Relaxed surfaces of Nb4O5 (P42/nmc)

Miller indices refer to the conventional cell with roughly a = 6.7 Å, c = 4.8 Å. A slab's termination, or an adsorbate's site, needn't be the most stable one. Unless it was free, the lattice is the bulk crystal's, which may come from another functional.

A (001) slab (48 Nb and 60 O atoms), relaxed in r2SCAN:
108
Lattice="9.4112 0 0 0 9.4181 0 0 0 28.795" pbc="T T F"
Nb 8.493 1.436 7.675
Nb 0.918 3.273 7.675
Nb 3.788 6.145 7.675
Nb 5.624 7.982 7.675
O 7.058 0 8.086
O 2.353 4.709 8.086
O 4.473 0.052 8.339
O 2.407 2.122 8.338
O 7.004 2.587 8.338
O 4.939 4.657 8.339
O 9.178 4.762 8.339
O 7.113 6.831 8.338
O 2.299 7.296 8.338
O 0.233 9.366 8.339
Nb 5.644 1.416 9.389
Nb 3.767 3.293 9.389
Nb 0.939 6.125 9.389
Nb 8.472 8.002 9.389
Nb 1.012 1.342 9.709
Nb 8.399 3.367 9.709
Nb 5.718 6.051 9.709
Nb 3.693 8.076 9.709
O 2.353 0 10.694
O 7.058 4.709 10.694
O 5.06 0.023 10.797
O 7.038 2.005 10.795
O 2.374 2.704 10.795
O 0.354 4.732 10.797
O 4.351 4.686 10.797
O 2.332 6.714 10.795
O 7.079 7.413 10.795
O 9.057 9.395 10.797
Nb 3.744 1.393 11.778
Nb 5.667 3.316 11.778
Nb 8.45 6.102 11.778
Nb 0.961 8.025 11.778
Nb 8.458 1.4 12.194
Nb 0.954 3.309 12.194
Nb 3.752 6.109 12.194
Nb 5.659 8.018 12.194
O 0.347 0.009 13.194
O 7.058 0 13.175
O 2.345 2.011 13.195
O 7.067 2.698 13.195
O 2.353 4.709 13.175
O 5.053 4.718 13.194
O 9.064 4.7 13.194
O 7.05 6.72 13.195
O 2.361 7.407 13.195
O 4.358 9.409 13.194
Nb 5.668 1.392 14.172
Nb 3.743 3.317 14.172
Nb 0.962 6.101 14.172
Nb 8.449 8.026 14.172
Nb 0.962 1.392 14.623
Nb 8.449 3.317 14.623
Nb 5.668 6.101 14.623
Nb 3.743 8.026 14.623
O 2.353 0 15.62
O 5.053 0.009 15.6
O 7.05 2.011 15.6
O 2.361 2.698 15.6
O 0.347 4.718 15.6
O 4.358 4.7 15.6
O 7.058 4.709 15.62
O 2.345 6.72 15.6
O 7.067 7.407 15.6
O 9.064 9.409 15.6
Nb 3.752 1.4 16.601
Nb 5.659 3.309 16.601
Nb 8.458 6.109 16.601
Nb 0.954 8.018 16.601
Nb 8.45 1.393 17.017
Nb 0.961 3.316 17.017
Nb 3.744 6.102 17.017
Nb 5.667 8.025 17.017
O 0.354 0.023 17.998
O 2.332 2.005 18
O 7.079 2.704 18
O 5.06 4.732 17.998
O 9.057 4.686 17.998
O 7.038 6.714 18
O 2.374 7.413 18
O 4.351 9.395 17.998
O 7.058 0 18.101
O 2.353 4.709 18.101
Nb 5.718 1.342 19.086
Nb 3.693 3.367 19.086
Nb 1.012 6.051 19.086
Nb 8.399 8.076 19.086
Nb 0.939 1.416 19.406
Nb 8.472 3.293 19.406
Nb 5.644 6.125 19.406
Nb 3.767 8.002 19.406
O 9.178 0.052 20.456
O 7.113 2.122 20.457
O 2.299 2.587 20.457
O 0.233 4.657 20.456
O 4.473 4.762 20.456
O 2.407 6.831 20.457
O 7.004 7.296 20.457
O 4.939 9.366 20.456
O 2.353 0 20.709
O 7.058 4.709 20.709
Nb 3.788 1.436 21.12
Nb 5.624 3.273 21.12
Nb 8.493 6.145 21.12
Nb 0.918 7.982 21.12

A (201) slab (64 Nb and 80 O atoms), relaxed in r2SCAN:
144
Lattice="13.3143 0 0 6.6523 11.7122 0 0 0 24.7673" pbc="T T F"
O 3.233 5.136 7.378
O 6.769 5.146 7.368
O 9.89 5.136 7.378
O 13.426 5.146 7.368
O 8.325 8.136 7.653
O 14.982 8.136 7.653
O 6.903 10.83 7.716
O 9.753 10.827 7.716
O 13.56 10.83 7.716
O 16.41 10.827 7.716
Nb 5.004 6.058 7.954
Nb 11.661 6.058 7.954
Nb 6.432 8.903 8.199
Nb 10.226 8.9 8.197
Nb 13.09 8.903 8.199
Nb 16.884 8.9 8.197
Nb 1.674 0.518 8.33
Nb 8.331 0.518 8.33
Nb 11.655 11.533 8.382
Nb 18.312 11.533 8.382
Nb 2.966 3.428 8.488
Nb 7.034 3.431 8.484
Nb 9.623 3.428 8.488
Nb 13.692 3.431 8.484
Nb 8.332 6.087 8.541
Nb 14.989 6.087 8.541
O 3.566 1.399 8.651
O 6.441 1.401 8.653
O 10.223 1.399 8.651
O 13.098 1.401 8.653
O 5.003 4.362 9.08
O 11.661 4.362 9.08
O 6.41 6.955 9.153
O 10.255 6.951 9.155
O 13.068 6.955 9.153
O 16.912 6.951 9.155
O 6.891 9.221 10.127
O 9.761 9.221 10.124
O 13.548 9.221 10.127
O 16.419 9.221 10.124
O 1.674 0.293 10.188
O 8.331 0.293 10.188
O 3.115 3.088 10.565
O 6.885 3.091 10.559
O 9.772 3.088 10.565
O 13.542 3.091 10.559
Nb 11.656 10.106 10.608
Nb 18.313 10.106 10.608
Nb 3.702 1.146 10.896
Nb 6.302 1.146 10.895
Nb 10.359 1.146 10.896
Nb 12.96 1.146 10.895
Nb 8.33 4.585 10.881
Nb 14.987 4.585 10.881
Nb 6.968 7.323 11.123
Nb 9.687 7.321 11.123
Nb 13.625 7.323 11.123
Nb 16.344 7.321 11.123
Nb 5 3.901 11.193
Nb 11.657 3.901 11.193
Nb 8.327 10.054 11.411
Nb 14.984 10.054 11.411
O 3.564 5.363 11.507
O 6.438 5.362 11.509
O 10.222 5.363 11.507
O 13.095 5.362 11.509
O 5.002 8.163 11.688
O 11.659 8.163 11.688
O 6.455 10.954 11.881
O 10.199 10.952 11.881
O 13.112 10.954 11.881
O 16.857 10.952 11.881
O 3.13 1.482 12.886
O 6.874 1.48 12.887
O 9.787 1.482 12.886
O 13.531 1.48 12.887
O 8.327 4.271 13.08
O 14.985 4.271 13.08
O 6.891 7.071 13.258
O 9.765 7.07 13.26
O 13.548 7.071 13.258
O 16.422 7.07 13.26
Nb 5.002 2.38 13.356
Nb 11.66 2.38 13.356
Nb 3.642 5.112 13.645
Nb 6.361 5.111 13.644
Nb 10.3 5.112 13.645
Nb 13.018 5.111 13.644
Nb 8.329 8.532 13.574
Nb 14.986 8.532 13.574
Nb 4.999 7.849 13.886
Nb 11.656 7.849 13.886
Nb 7.027 11.288 13.872
Nb 9.627 11.288 13.871
Nb 13.684 11.288 13.872
Nb 16.285 11.288 13.871
Nb 1.673 2.328 14.159
Nb 8.33 2.328 14.159
O 6.444 9.342 14.209
O 10.214 9.345 14.203
O 13.101 9.342 14.209
O 16.871 9.345 14.203
O 5.003 0.428 14.58
O 11.66 0.428 14.58
O 3.567 3.212 14.643
O 6.438 3.212 14.64
O 10.225 3.212 14.643
O 13.095 3.212 14.64
O 6.918 5.479 15.614
O 9.731 5.482 15.612
O 13.576 5.479 15.614
O 16.388 5.482 15.612
O 8.326 8.071 15.687
O 14.983 8.071 15.687
O 6.888 11.033 16.115
O 9.763 11.034 16.116
O 13.546 11.033 16.115
O 16.42 11.034 16.116
Nb 4.997 6.346 16.226
Nb 11.655 6.346 16.226
Nb 6.295 9.003 16.283
Nb 10.363 9.005 16.279
Nb 12.952 9.003 16.283
Nb 17.02 9.005 16.279
Nb 5.003 0.203 16.437
Nb 11.66 0.203 16.437
Nb 1.674 0.901 16.386
Nb 8.331 0.901 16.386
Nb 3.103 3.533 16.571
Nb 6.897 3.53 16.569
Nb 9.76 3.533 16.571
Nb 13.554 3.53 16.569
Nb 8.325 6.375 16.813
Nb 14.982 6.375 16.813
O 3.576 1.607 17.051
O 6.426 1.603 17.051
O 10.233 1.607 17.051
O 13.084 1.603 17.051
O 5.004 4.297 17.114
O 11.661 4.297 17.114
O 6.56 7.287 17.399
O 10.096 7.297 17.39
O 13.218 7.287 17.399
O 16.753 7.297 17.39

A (201) slab (64 Nb and 80 O atoms), relaxed in r2SCAN:
144
Lattice="13.3143 0 0 6.6523 11.7122 0 0 0 24.7673" pbc="T T F"
O 3.184 5.125 7.435
O 6.827 5.13 7.423
O 9.841 5.125 7.435
O 13.484 5.13 7.423
O 8.327 8.127 7.678
O 14.984 8.127 7.678
O 6.903 10.831 7.725
O 9.751 10.833 7.724
O 13.56 10.831 7.725
O 16.408 10.833 7.724
Nb 5.004 6.071 7.963
Nb 11.662 6.071 7.963
Nb 6.43 8.908 8.211
Nb 10.227 8.91 8.209
Nb 13.088 8.908 8.211
Nb 16.884 8.91 8.209
Nb 1.674 0.524 8.337
Nb 8.331 0.524 8.337
Nb 11.655 11.528 8.378
Nb 18.312 11.528 8.378
Nb 2.992 3.418 8.501
Nb 7.009 3.42 8.499
Nb 9.649 3.418 8.501
Nb 13.666 3.42 8.499
Nb 8.331 6.107 8.553
Nb 14.988 6.107 8.553
O 3.571 1.392 8.667
O 6.433 1.392 8.664
O 10.228 1.392 8.667
O 13.091 1.392 8.664
O 5.004 4.096 8.957
O 11.661 4.096 8.957
O 6.405 6.969 9.164
O 10.256 6.971 9.164
O 13.062 6.969 9.164
O 16.913 6.971 9.164
O 6.898 9.228 10.138
O 9.751 9.226 10.136
O 13.555 9.228 10.138
O 16.408 9.226 10.136
O 1.674 0.288 10.192
O 8.331 0.288 10.192
O 3.112 3.08 10.571
O 6.893 3.08 10.571
O 9.77 3.08 10.571
O 13.55 3.08 10.571
Nb 11.654 10.102 10.601
Nb 18.311 10.102 10.601
Nb 3.702 1.129 10.899
Nb 6.302 1.131 10.9
Nb 10.359 1.129 10.899
Nb 12.96 1.131 10.9
Nb 8.33 4.576 10.881
Nb 14.987 4.576 10.881
Nb 6.966 7.327 11.13
Nb 9.688 7.328 11.133
Nb 13.623 7.327 11.13
Nb 16.345 7.328 11.133
Nb 5.003 3.892 11.175
Nb 11.66 3.892 11.175
Nb 8.326 10.049 11.426
Nb 14.983 10.049 11.426
O 3.572 5.365 11.492
O 6.432 5.363 11.496
O 10.229 5.365 11.492
O 13.089 5.363 11.496
O 4.996 8.147 11.703
O 11.653 8.147 11.703
O 6.452 10.947 11.885
O 10.2 10.945 11.887
O 13.109 10.947 11.885
O 16.857 10.945 11.887
O 3.129 1.488 12.881
O 6.877 1.487 12.882
O 9.786 1.488 12.881
O 13.535 1.487 12.882
O 8.333 4.287 13.064
O 14.99 4.287 13.064
Nb 5.003 2.385 13.342
Nb 11.661 2.385 13.342
O 6.897 7.07 13.271
O 9.757 7.068 13.275
O 13.554 7.07 13.271
O 16.414 7.068 13.275
Nb 3.641 5.105 13.634
Nb 6.363 5.107 13.637
Nb 10.298 5.105 13.634
Nb 13.02 5.107 13.637
Nb 8.326 8.541 13.592
Nb 14.983 8.541 13.592
Nb 4.999 7.857 13.886
Nb 11.657 7.857 13.886
Nb 7.026 11.302 13.867
Nb 9.627 11.304 13.868
Nb 13.684 11.302 13.867
Nb 16.284 11.304 13.868
Nb 1.675 2.332 14.166
Nb 8.332 2.332 14.166
O 6.436 9.354 14.197
O 10.217 9.354 14.196
O 13.093 9.354 14.197
O 16.874 9.354 14.196
O 5.003 0.433 14.575
O 11.66 0.433 14.575
O 3.578 3.208 14.631
O 6.431 3.205 14.629
O 10.235 3.208 14.631
O 13.088 3.205 14.629
O 6.924 5.465 15.604
O 9.73 5.463 15.603
O 13.581 5.465 15.604
O 16.388 5.463 15.603
O 8.325 8.337 15.811
O 14.982 8.337 15.811
O 6.895 11.041 16.103
O 9.758 11.041 16.1
O 13.553 11.041 16.103
O 16.415 11.041 16.1
Nb 4.998 6.326 16.214
Nb 11.655 6.326 16.214
Nb 6.32 9.013 16.268
Nb 10.337 9.016 16.267
Nb 12.977 9.013 16.268
Nb 16.995 9.016 16.267
Nb 5.003 0.198 16.43
Nb 11.66 0.198 16.43
Nb 1.674 0.906 16.389
Nb 8.331 0.906 16.389
Nb 3.102 3.523 16.559
Nb 6.898 3.525 16.556
Nb 9.759 3.523 16.559
Nb 13.556 3.525 16.556
Nb 8.325 6.362 16.805
Nb 14.982 6.362 16.805
O 3.578 1.6 17.043
O 6.426 1.602 17.042
O 10.235 1.6 17.043
O 13.083 1.602 17.042
O 5.002 4.307 17.089
O 11.659 4.307 17.089
O 6.502 7.304 17.345
O 10.145 7.308 17.332
O 13.159 7.304 17.345
O 16.802 7.308 17.332

A (110) slab (32 Nb and 40 O atoms), relaxed in r2SCAN:
72
Lattice="4.8182 0 0 0 9.4181 0 0 0 33.6024" pbc="T T F"
O 1.368 0.156 7.566
O 3.711 2.175 7.594
O 3.519 7.245 7.58
Nb 0.181 1.218 8.619
Nb 2.235 8.146 8.668
Nb 2.769 3.279 8.894
Nb 4.451 6.132 8.879
O 3.606 0.016 9.433
O 1.197 4.703 9.362
O 3.613 4.713 10.16
O 1.199 9.413 10.154
Nb 2.6 1.41 10.727
Nb 0.259 3.314 10.688
Nb 2.153 6.1 10.692
Nb 4.615 7.998 10.707
O 1.188 2.018 12.097
O 3.629 2.701 12.103
O 1.193 4.703 12.084
O 3.591 6.708 12.099
O 1.202 7.387 12.096
O 3.609 9.414 12.103
Nb 4.589 1.388 13.488
Nb 2.19 3.311 13.489
Nb 0.207 6.096 13.489
Nb 2.626 8.02 13.484
O 3.607 4.704 14.111
O 1.199 9.413 14.098
O 1.198 4.704 14.792
O 3.607 9.413 14.795
Nb 2.183 1.389 15.408
Nb 4.595 3.31 15.412
Nb 2.62 6.099 15.41
Nb 0.214 8.02 15.407
O 3.606 2.007 16.802
O 1.2 2.692 16.802
O 3.607 4.704 16.804
O 1.197 6.716 16.8
O 3.609 7.401 16.801
O 1.198 9.413 16.799
Nb 0.211 1.39 18.192
Nb 2.623 3.31 18.196
Nb 4.592 6.098 18.195
Nb 2.185 8.019 18.19
O 1.198 4.704 18.807
O 3.607 9.413 18.811
O 3.608 4.704 19.504
O 1.198 9.413 19.492
Nb 2.616 1.387 20.114
Nb 0.217 3.311 20.119
Nb 2.18 6.097 20.114
Nb 4.6 8.02 20.113
O 1.182 1.999 21.503
O 3.611 2.678 21.507
O 1.2 4.705 21.499
O 3.597 6.727 21.506
O 1.22 7.41 21.5
O 3.602 9.412 21.518
Nb 4.562 1.391 22.91
Nb 2.205 3.289 22.896
Nb 0.191 6.119 22.876
Nb 2.668 8.023 22.914
O 1.204 0.004 23.443
O 3.608 4.704 23.449
O 1.197 4.725 24.17
O 3.606 9.412 24.24
Nb 2.041 1.423 24.724
Nb 0.36 7.988 24.708
Nb 4.644 3.437 24.934
Nb 2.59 5.927 24.984
O 1.11 2.536 26.022
O 3.777 4.865 26.036
O 1.302 6.884 26.008

A (101) slab (48 Nb and 60 O atoms), relaxed in r2SCAN:
108
Lattice="10.5729 0 0 2.1957 10.3486 0 0 0 26.4894" pbc="T T F"
O 8.795 0.71 7.326
O 4.605 5.884 7.325
Nb 10.293 1.924 7.895
Nb 6.103 7.098 7.894
Nb 7.137 1.868 8.336
Nb 5.395 4.022 8.334
Nb 2.948 7.042 8.336
Nb 11.78 9.197 8.334
O 0.625 0.291 8.431
O 5.947 0.293 8.416
O 8.884 3.149 8.434
O 3.61 3.184 8.41
O 1.759 5.467 8.416
O 7.009 5.465 8.431
O 4.695 8.323 8.435
O 9.994 8.358 8.41
Nb 4.406 1.438 9.316
Nb 1.74 3.562 9.32
Nb 10.79 6.613 9.316
Nb 8.125 8.737 9.32
O 2.478 1.708 10.129
O 10.647 4.667 10.138
O 8.862 6.882 10.129
O 6.459 9.841 10.138
O 7.739 1.699 10.208
O 5.361 4.642 10.208
O 3.55 6.873 10.208
O 11.746 9.817 10.208
Nb 0.605 0.868 10.456
Nb 9.44 3.005 10.458
Nb 6.989 6.043 10.456
Nb 5.252 8.179 10.458
Nb 6.027 2.747 10.952
Nb 1.838 7.922 10.952
O 2.449 4.134 11.189
O 8.833 9.308 11.188
O 7.778 4.169 11.255
O 3.589 9.343 11.255
Nb 8.333 0.334 11.697
Nb 4.145 5.508 11.697
Nb 4.932 0.135 12.088
Nb 3.238 2.218 12.088
Nb 11.316 5.31 12.088
Nb 9.622 7.393 12.088
O 1.351 1.415 12.402
O 6.642 1.397 12.417
O 4.827 3.63 12.415
O 10.136 3.625 12.402
O 2.454 6.571 12.417
O 7.736 6.589 12.402
O 5.947 8.799 12.402
O 11.211 8.804 12.415
Nb 10.034 1.713 13.244
Nb 8.511 4.765 13.246
Nb 5.845 6.887 13.244
Nb 4.322 9.939 13.246
O 3.145 2.848 14.074
O 8.409 2.853 14.088
O 1.329 5.081 14.073
O 6.62 5.063 14.087
O 4.22 8.027 14.088
O 9.529 8.023 14.074
O 2.432 10.238 14.087
O 7.713 10.256 14.073
Nb 7.228 1.168 14.401
Nb 4.733 4.26 14.402
Nb 3.04 6.343 14.401
Nb 11.118 9.434 14.402
Nb 3.827 0.97 14.792
Nb 10.211 6.144 14.792
O 10.766 2.309 15.234
O 6.578 7.484 15.234
O 5.523 2.344 15.301
O 11.907 7.519 15.301
Nb 1.945 3.731 15.537
Nb 8.329 8.905 15.537
Nb 0.983 0.435 16.033
Nb 9.104 3.473 16.032
Nb 7.367 5.61 16.033
Nb 4.915 8.648 16.032
O 2.61 1.836 16.281
O 10.806 4.779 16.281
O 8.995 7.01 16.281
O 6.617 9.954 16.281
O 7.897 1.812 16.352
O 5.494 4.771 16.36
O 3.708 6.986 16.352
O 11.878 9.945 16.36
Nb 6.231 2.916 17.169
Nb 3.566 5.04 17.174
Nb 2.043 8.09 17.169
Nb 9.95 10.214 17.174
O 0.963 1.013 18.058
O 6.213 1.011 18.073
O 4.362 3.294 18.08
O 9.661 3.329 18.055
O 2.024 6.185 18.074
O 7.347 6.187 18.058
O 5.472 8.504 18.055
O 10.746 8.469 18.08
Nb 2.577 2.456 18.155
Nb 11.407 4.61 18.154
Nb 8.961 7.63 18.155
Nb 7.219 9.784 18.153
Nb 8.252 4.554 18.595
Nb 4.064 9.729 18.595
O 3.367 0.594 19.164
O 9.75 5.768 19.164

A (101) slab (48 Nb and 60 O atoms), relaxed in r2SCAN:
108
Lattice="10.5729 0 0 2.1957 10.3486 0 0 0 26.4867" pbc="T T F"
Nb 8.554 4.797 7.721
Nb 4.365 9.971 7.721
O 0.375 0.168 8.159
O 5.834 0.223 8.223
O 8.702 2.928 8.169
O 3.514 3.087 8.226
O 6.76 5.342 8.159
O 1.645 5.397 8.223
O 4.513 8.102 8.169
O 9.899 8.261 8.226
Nb 7.408 1.331 8.719
Nb 4.929 4.394 8.715
Nb 3.219 6.505 8.719
Nb 11.313 9.568 8.715
Nb 4.005 1.108 8.979
Nb 10.39 6.283 8.979
O 5.881 2.63 9.258
O 1.693 7.804 9.258
O 11.092 2.567 9.621
Nb 2.105 3.857 9.617
O 6.904 7.741 9.621
Nb 8.489 9.031 9.617
Nb 1.201 0.675 10.109
Nb 9.384 3.633 10.108
Nb 7.586 5.85 10.109
Nb 5.196 8.807 10.108
O 2.878 1.984 10.439
O 11.009 5.003 10.443
O 9.263 7.158 10.439
O 6.821 10.177 10.443
O 8.18 2.021 10.526
O 5.764 5.003 10.516
O 3.991 7.195 10.526
O 12.148 10.177 10.516
Nb 8.027 0.083 11.304
Nb 3.838 5.257 11.304
Nb 6.543 3.168 11.359
Nb 2.354 8.342 11.359
O 1.164 1.238 12.126
O 6.428 1.237 12.125
O 4.635 3.456 12.125
O 9.924 3.475 12.125
O 2.24 6.412 12.125
O 7.549 6.413 12.126
O 5.735 8.649 12.125
O 11.019 8.63 12.125
Nb 2.76 2.622 12.435
Nb 1.036 4.748 12.434
Nb 9.145 7.796 12.435
Nb 7.42 9.922 12.434
Nb 8.217 4.522 12.889
Nb 4.029 9.697 12.889
O 3.569 0.754 13.221
O 9.953 5.929 13.221
O 8.794 0.707 13.266
O 4.606 5.882 13.266
Nb 10.53 2.114 13.598
Nb 6.341 7.288 13.598
Nb 7.138 1.888 14.052
Nb 5.414 4.014 14.052
Nb 2.95 7.062 14.052
Nb 11.798 9.189 14.052
O 0.626 0.223 14.36
O 5.935 0.224 14.361
O 3.54 3.18 14.361
O 8.823 3.161 14.361
O 1.746 5.399 14.361
O 7.01 5.398 14.36
O 4.635 8.335 14.361
O 9.924 8.355 14.361
Nb 1.631 3.468 15.127
Nb 8.016 8.642 15.127
Nb 4.336 1.379 15.183
Nb 10.72 6.553 15.183
O 2.41 1.633 15.971
O 7.738 1.633 16.043
O 10.567 4.615 15.961
O 5.296 4.652 16.048
O 3.549 6.807 16.043
O 8.795 6.808 15.971
O 6.379 9.79 15.961
O 11.68 9.826 16.048
Nb 0.589 0.786 16.378
Nb 9.363 3.003 16.379
Nb 6.973 5.961 16.378
Nb 5.175 8.178 16.379
Nb 6.07 2.779 16.87
O 7.655 4.069 16.866
Nb 1.881 7.953 16.87
O 3.467 9.243 16.866
O 2.293 4.006 17.229
O 8.677 9.181 17.229
Nb 8.358 0.353 17.507
Nb 4.169 5.528 17.507
Nb 4.955 0.131 17.767
Nb 3.246 2.242 17.771
Nb 11.339 5.305 17.767
Nb 9.63 7.416 17.771
O 6.529 1.239 18.264
O 1.415 1.294 18.327
O 4.66 3.549 18.261
O 10.046 3.708 18.317
O 2.34 6.413 18.264
O 7.799 6.468 18.327
O 11.044 8.724 18.261
O 5.857 8.882 18.317
Nb 10.194 1.839 18.766
Nb 6.005 7.013 18.766

A (102) slab (80 Nb and 100 O atoms), relaxed in r2SCAN:
180
Lattice="13.3143 0 0 -0.0098 14.1593 0 0 0 25.9418" pbc="T T F"
O 0.117 5.233 7.26
O 3.207 5.23 7.261
O 6.775 5.233 7.26
O 9.864 5.23 7.261
Nb 1.66 8.821 7.832
Nb 8.318 8.821 7.832
O 1.662 10.785 7.818
O 8.319 10.785 7.818
Nb 1.662 5.616 8.237
Nb 8.319 5.616 8.237
Nb 0.384 0.355 8.304
Nb 2.947 0.354 8.305
Nb 7.041 0.355 8.304
Nb 9.604 0.354 8.305
O 0.126 2.304 8.273
O 3.203 2.302 8.274
O 6.783 2.304 8.273
O 9.861 2.302 8.274
Nb 4.991 5.248 8.314
Nb 11.648 5.248 8.314
O 3.5 8.876 8.412
O 6.477 8.879 8.409
O 10.157 8.876 8.412
O 13.134 8.879 8.409
O 4.994 0.409 8.752
O 11.652 0.409 8.752
Nb 3.644 10.932 8.989
Nb 6.331 10.932 8.989
Nb 10.301 10.932 8.989
Nb 12.988 10.932 8.989
Nb 4.993 2.783 9.225
Nb 11.65 2.783 9.225
O 3.65 6.215 9.519
O 6.331 6.215 9.52
O 10.307 6.215 9.519
O 12.988 6.215 9.52
O 0.217 12.833 9.527
O 3.097 12.832 9.528
O 6.874 12.833 9.527
O 9.754 12.832 9.528
Nb 1.664 2.306 9.753
Nb 8.321 2.306 9.753
O 1.663 4.463 9.837
O 8.32 4.463 9.837
Nb 0.303 7.999 10.288
Nb 3.019 7.997 10.29
Nb 6.961 7.999 10.288
Nb 9.676 7.997 10.29
Nb 4.986 13.078 10.575
Nb 11.643 13.078 10.575
O 0.224 10.109 10.678
O 3.098 10.106 10.678
O 6.881 10.109 10.678
O 9.755 10.106 10.678
O 3.568 2.678 10.753
O 6.416 2.677 10.754
O 10.226 2.678 10.753
O 13.073 2.677 10.754
Nb 1.658 13.792 10.802
Nb 8.315 13.792 10.802
Nb 3.662 4.786 11.056
Nb 6.32 4.786 11.056
Nb 10.319 4.786 11.056
Nb 12.977 4.786 11.056
O 4.99 8.339 11.298
O 11.647 8.339 11.298
Nb 4.989 10.568 11.579
Nb 11.646 10.568 11.579
O 3.552 14.092 11.733
O 6.421 14.09 11.733
O 10.209 14.092 11.733
O 13.078 14.09 11.733
O 0.258 6.592 11.911
O 3.065 6.591 11.912
O 6.915 6.592 11.911
O 9.722 6.591 11.912
Nb 1.66 10.136 12.221
Nb 8.317 10.136 12.221
O 1.66 12.294 12.302
O 8.317 12.294 12.302
Nb 0.333 1.778 12.554
Nb 2.997 1.778 12.554
Nb 6.99 1.778 12.554
Nb 9.655 1.778 12.554
O 0.237 3.907 12.862
O 3.09 3.906 12.862
O 6.895 3.907 12.862
O 9.748 3.906 12.862
Nb 4.991 6.886 12.853
Nb 11.648 6.886 12.853
Nb 1.662 7.572 13.089
Nb 8.319 7.572 13.089
O 3.562 10.552 13.08
O 6.415 10.551 13.08
O 10.219 10.552 13.08
O 13.072 10.551 13.08
Nb 3.655 12.68 13.388
Nb 6.319 12.68 13.388
Nb 10.312 12.68 13.388
Nb 12.976 12.68 13.388
O 4.993 2.164 13.639
O 11.65 2.164 13.639
Nb 4.992 4.321 13.721
Nb 11.649 4.321 13.721
O 3.587 7.866 14.03
O 6.394 7.865 14.031
O 10.244 7.866 14.03
O 13.052 7.865 14.031
O 0.232 0.367 14.209
O 3.1 0.366 14.209
O 6.889 0.367 14.209
O 9.757 0.366 14.209
Nb 1.664 3.889 14.363
Nb 8.321 3.889 14.363
O 1.662 6.119 14.643
O 8.32 6.119 14.643
Nb 0.332 9.672 14.886
Nb 2.99 9.672 14.886
Nb 6.989 9.672 14.886
Nb 9.648 9.672 14.886
Nb 4.995 0.665 15.14
Nb 11.652 0.665 15.14
O 0.236 11.78 15.188
O 3.084 11.779 15.189
O 6.894 11.78 15.188
O 9.741 11.779 15.189
O 6.429 4.349 15.264
O 13.086 4.349 15.264
O 3.554 4.351 15.263
O 10.211 4.351 15.263
Nb 1.666 1.38 15.367
Nb 8.323 1.38 15.367
Nb 3.634 6.46 15.652
Nb 6.349 6.459 15.653
Nb 10.291 6.46 15.652
Nb 13.006 6.459 15.653
O 4.99 9.994 16.105
O 11.647 9.994 16.105
Nb 4.989 12.152 16.189
Nb 11.646 12.152 16.189
O 3.556 1.626 16.414
O 6.435 1.625 16.415
O 10.213 1.626 16.414
O 13.092 1.625 16.415
O 0.321 8.243 16.422
O 3.002 8.243 16.423
O 6.978 8.243 16.422
O 9.659 8.243 16.423
Nb 1.659 11.675 16.717
Nb 8.316 11.675 16.717
Nb 0.322 3.525 16.953
Nb 3.008 3.525 16.953
Nb 6.979 3.525 16.953
Nb 9.665 3.525 16.953
O 1.658 14.048 17.19
O 8.315 14.048 17.19
O 0.175 5.579 17.532
O 3.153 5.581 17.529
O 6.832 5.579 17.532
O 9.81 5.581 17.529
Nb 1.662 9.209 17.628
Nb 8.319 9.209 17.628
Nb 3.706 14.103 17.637
Nb 6.268 14.103 17.637
Nb 10.363 14.103 17.637
Nb 12.925 14.103 17.637
Nb 4.99 8.841 17.704
Nb 11.648 8.841 17.704
O 3.449 12.155 17.668
O 6.527 12.154 17.669
O 10.106 12.155 17.668
O 13.184 12.154 17.669
O 4.99 3.672 18.124
O 11.647 3.672 18.124
Nb 4.992 5.636 18.11
Nb 11.649 5.636 18.11
O 3.446 9.227 18.681
O 6.535 9.224 18.682
O 10.103 9.227 18.681
O 13.192 9.224 18.682
